Relaxed structures: I-42m Cu2ZnGeS4(110) on P-43m Cu3NbS4(110)

2 cells of Cu2ZnGeS4(110) on 2 of Cu3NbS4(110), with [1-10] along [1-10]; the film is strained by +3.5% and +3.0% in the plane and −2.3% along its normal. The learned potential PET-MAD placed the film on the substrate, for up to three pairs of terminations. DFT then relaxed up to 6 Å on each side of the interface, with the rest of the substrate held and the rest of the film rigid, and the same atoms of each slab alone.

The interface (54 Cu, 12 Ge, 10 Nb, 88 S and 12 Zn atoms), relaxed in r2SCAN+rVV10:
176
Lattice="0 7.7043 0 -10.8955 0 0 0 0 56" pbc="T T F"
S -6.721 4.192 7.441
S -1.273 4.192 7.441
Cu -7.93 5.982 7.881
Cu -2.482 5.982 7.881
S -9.537 2.036 9.331
S -4.089 2.036 9.331
Nb -8.159 3.847 9.263
Nb -2.711 3.847 9.263
Cu -10.883 3.936 9.366
Cu -5.435 3.936 9.366
S -9.496 5.806 9.438
S -4.048 5.806 9.438
Cu -8.23 1.929 11.234
Cu -2.782 1.929 11.234
S -6.861 3.815 11.184
S -1.413 3.815 11.184
S -6.837 0.001 11.301
S -1.389 0.001 11.301
Cu -8.129 5.737 11.29
Cu -2.681 5.737 11.29
Nb -8.172 0 13.183
Cu -5.448 0 13.183
Nb -2.724 0 13.183
Cu 0 0 13.183
S -9.506 1.887 13.183
S -4.059 1.887 13.183
S -9.506 5.817 13.183
S -4.059 5.817 13.183
S -6.837 0 15.071
S -1.389 0 15.071
Cu -8.172 1.926 15.109
Cu -2.724 1.926 15.109
S -6.837 3.852 15.148
S -1.389 3.852 15.148
Cu -8.172 5.778 15.109
Cu -2.724 5.778 15.109
S -9.506 1.965 17.035
S -4.059 1.965 17.035
Nb -8.172 3.852 17.035
Cu -5.448 3.852 17.035
Nb -2.724 3.852 17.035
Cu 0 3.852 17.035
S -9.506 5.74 17.035
S -4.059 5.74 17.035
S -6.837 3.852 18.923
S -1.389 3.852 18.923
S -6.837 0 19
S -1.389 0 19
Cu -8.172 1.926 18.962
Cu -2.724 1.926 18.962
Cu -8.172 5.778 18.962
Cu -2.724 5.778 18.962
Nb -8.172 0 20.888
Cu -5.448 0 20.888
Nb -2.724 0 20.888
Cu 0 0 20.888
S -9.506 1.887 20.888
S -4.059 1.887 20.888
S -9.506 5.817 20.888
S -4.059 5.817 20.888
S -1.383 3.714 22.699
Cu -2.61 5.643 22.715
S -6.851 0.055 22.778
Cu -2.726 1.867 22.774
Cu -8.225 5.81 22.813
S -1.369 7.643 22.76
Cu -8.167 2.021 22.928
S -6.899 3.966 23.044
Cu -10.54 3.854 24.044
Cu -5.247 3.714 24.522
S -9.742 5.854 24.549
S -3.921 5.554 24.57
S -3.967 1.871 24.66
Nb -2.544 3.655 24.744
S -9.347 2.184 24.892
Nb -8.08 4.239 25.059
S -7.052 6.343 26.21
Cu -2.808 5.872 26.417
Cu -10.712 1.519 26.641
Cu -10.803 5.294 26.587
S -6.573 3.027 26.749
S -1.216 3.385 26.676
S -1.079 7.296 26.766
Cu -5.475 5.049 27.081
Zn -7.965 6.906 28.223
S -9.305 1.278 28.428
S -3.905 1.252 28.385
S -9.408 4.969 28.419
Ge -8.01 3.144 28.479
S -3.783 5.276 28.513
Zn -2.614 3.184 28.579
Ge -2.439 7.287 28.566
Cu -5.295 1.28 30.209
S -6.596 3.197 30.247
S -6.616 7.074 30.227
Cu -10.694 1.268 30.265
Cu -10.748 5.112 30.275
Cu -5.376 5.143 30.268
S -1.081 7.064 30.335
S -1.11 3.182 30.355
S -9.312 1.212 32.099
S -3.911 1.343 32.073
Zn -8.011 3.213 32.102
Ge -2.554 3.187 32.097
S -3.904 5.047 32.061
S -9.324 5.212 32.082
Ge -7.972 7.063 32.051
Zn -2.589 7.053 32.123
Cu -10.751 1.274 33.903
Cu -5.307 1.275 33.905
S -1.133 3.202 33.859
Cu -10.755 5.127 33.905
Cu -5.303 5.126 33.903
S -6.581 7.054 33.859
S -6.581 3.203 33.954
S -1.134 7.055 33.954
S -3.883 1.203 35.721
S -9.335 1.342 35.722
Ge -7.993 3.197 35.724
Zn -2.552 3.2 35.725
S -9.33 5.055 35.721
S -3.887 5.194 35.722
Ge -2.545 7.049 35.724
Zn -8 7.052 35.725
Cu -10.755 1.275 37.54
Cu -5.303 1.274 37.538
S -6.581 3.202 37.494
Cu -10.751 5.126 37.538
Cu -5.307 5.127 37.54
S -1.133 7.054 37.494
S -1.134 3.203 37.589
S -6.581 7.055 37.589
S -9.33 1.203 39.356
S -3.887 1.342 39.357
Zn -8 3.2 39.36
Ge -2.545 3.197 39.359
S -3.883 5.055 39.356
S -9.335 5.194 39.357
Ge -7.993 7.049 39.359
Zn -2.552 7.052 39.36
S -1.133 3.202 41.129
S -6.581 7.054 41.129
Cu -10.751 1.274 41.173
Cu -5.307 1.275 41.175
S -6.581 3.203 41.224
Cu -10.755 5.127 41.175
Cu -5.303 5.126 41.173
S -1.134 7.055 41.224
S -3.883 1.203 42.991
S -9.335 1.342 42.992
Ge -7.993 3.197 42.994
Zn -2.552 3.2 42.995
S -9.33 5.055 42.991
S -3.887 5.194 42.992
Ge -2.545 7.049 42.994
Zn -8 7.052 42.995
Cu -5.332 1.242 44.811
S -6.568 3.201 44.762
Cu -10.779 5.094 44.811
S -1.12 7.053 44.762
Cu -10.694 1.308 44.874
S -1.159 3.184 44.865
Cu -5.246 5.16 44.874
S -6.607 7.036 44.865
Zn -8.332 3.073 46.236
Zn -2.885 6.925 46.236
S -3.78 1.349 46.56
S -9.228 5.201 46.56
Ge -2.468 3.301 46.746
Ge -7.916 7.153 46.746
S -9.415 1.156 46.771
S -3.967 5.008 46.771
Cu -5.322 0.614 47.81
Cu -10.77 4.466 47.81
S -1.367 3.203 48.597
S -6.815 7.055 48.597

The strained slab of I-42m Cu2ZnGeS4(110) alone (24 Cu, 12 Ge, 48 S and 12 Zn atoms), relaxed in r2SCAN+rVV10:
96
Lattice="0 7.7043 0 -10.8955 0 0 0 0 35.84" pbc="T T F"
S -6.832 3.244 6.858
S -1.383 7.094 6.859
Cu -10.799 0.654 7.669
Cu -5.35 4.506 7.668
S -3.968 1.204 8.684
Ge -7.925 3.339 8.71
S -9.416 5.057 8.684
Ge -2.477 7.19 8.71
S -9.227 1.378 8.877
S -3.779 5.229 8.877
Zn -2.878 3.115 9.227
Zn -8.327 6.968 9.227
Cu -10.76 1.25 10.618
Cu -5.266 1.328 10.568
S -6.621 3.211 10.591
Cu -5.313 5.102 10.617
Cu -10.714 5.18 10.568
S -1.173 7.064 10.591
S -1.117 3.213 10.709
S -6.565 7.065 10.708
S -9.341 1.203 12.469
S -3.904 1.361 12.451
Zn -8.013 3.212 12.459
Ge -2.547 3.206 12.491
S -3.893 5.055 12.469
S -9.351 5.213 12.451
Ge -7.995 7.058 12.491
Zn -2.565 7.064 12.46
S -1.131 3.203 14.245
S -6.579 7.056 14.245
Cu -10.749 1.276 14.288
Cu -5.305 1.277 14.291
S -6.579 3.205 14.339
Cu -10.753 5.129 14.291
Cu -5.301 5.128 14.288
S -1.131 7.057 14.339
S -3.881 1.204 16.106
S -9.333 1.343 16.108
Ge -7.991 3.199 16.11
Zn -2.55 3.202 16.11
S -9.328 5.057 16.106
S -3.885 5.196 16.108
Zn -7.997 7.054 16.11
Ge -2.543 7.051 16.11
Cu -10.753 1.277 17.926
Cu -5.301 1.276 17.923
S -6.579 3.203 17.88
Cu -10.749 5.128 17.923
Cu -5.305 5.129 17.926
S -1.131 7.056 17.88
S -1.131 3.205 17.975
S -6.579 7.057 17.975
S -9.328 1.204 19.741
S -3.885 1.343 19.743
Zn -7.997 3.202 19.745
Ge -2.543 3.199 19.745
S -3.881 5.057 19.741
S -9.333 5.196 19.743
Ge -7.991 7.051 19.745
Zn -2.55 7.054 19.745
S -1.131 3.203 21.515
S -6.579 7.056 21.515
Cu -10.749 1.276 21.558
Cu -5.305 1.277 21.561
S -6.579 3.205 21.61
Cu -10.753 5.129 21.561
Cu -5.301 5.128 21.558
S -1.131 7.057 21.61
S -3.881 1.204 23.376
S -9.333 1.343 23.378
Ge -7.991 3.199 23.38
Zn -2.55 3.202 23.38
S -9.328 5.057 23.376
S -3.885 5.196 23.378
Zn -7.997 7.054 23.38
Ge -2.543 7.051 23.38
S -6.566 3.203 25.148
S -1.118 7.055 25.148
Cu -5.329 1.243 25.197
Cu -10.777 5.096 25.197
Cu -10.691 1.31 25.26
S -1.157 3.186 25.251
Cu -5.244 5.162 25.26
S -6.605 7.038 25.251
Zn -8.33 3.075 26.622
Zn -2.883 6.927 26.622
S -3.778 1.351 26.945
S -9.226 5.203 26.945
Ge -2.466 3.303 27.131
Ge -7.914 7.155 27.131
S -9.413 1.158 27.157
S -3.965 5.01 27.157
Cu -5.32 0.616 28.196
Cu -10.768 4.468 28.196
S -1.365 3.205 28.982
S -6.813 7.057 28.982
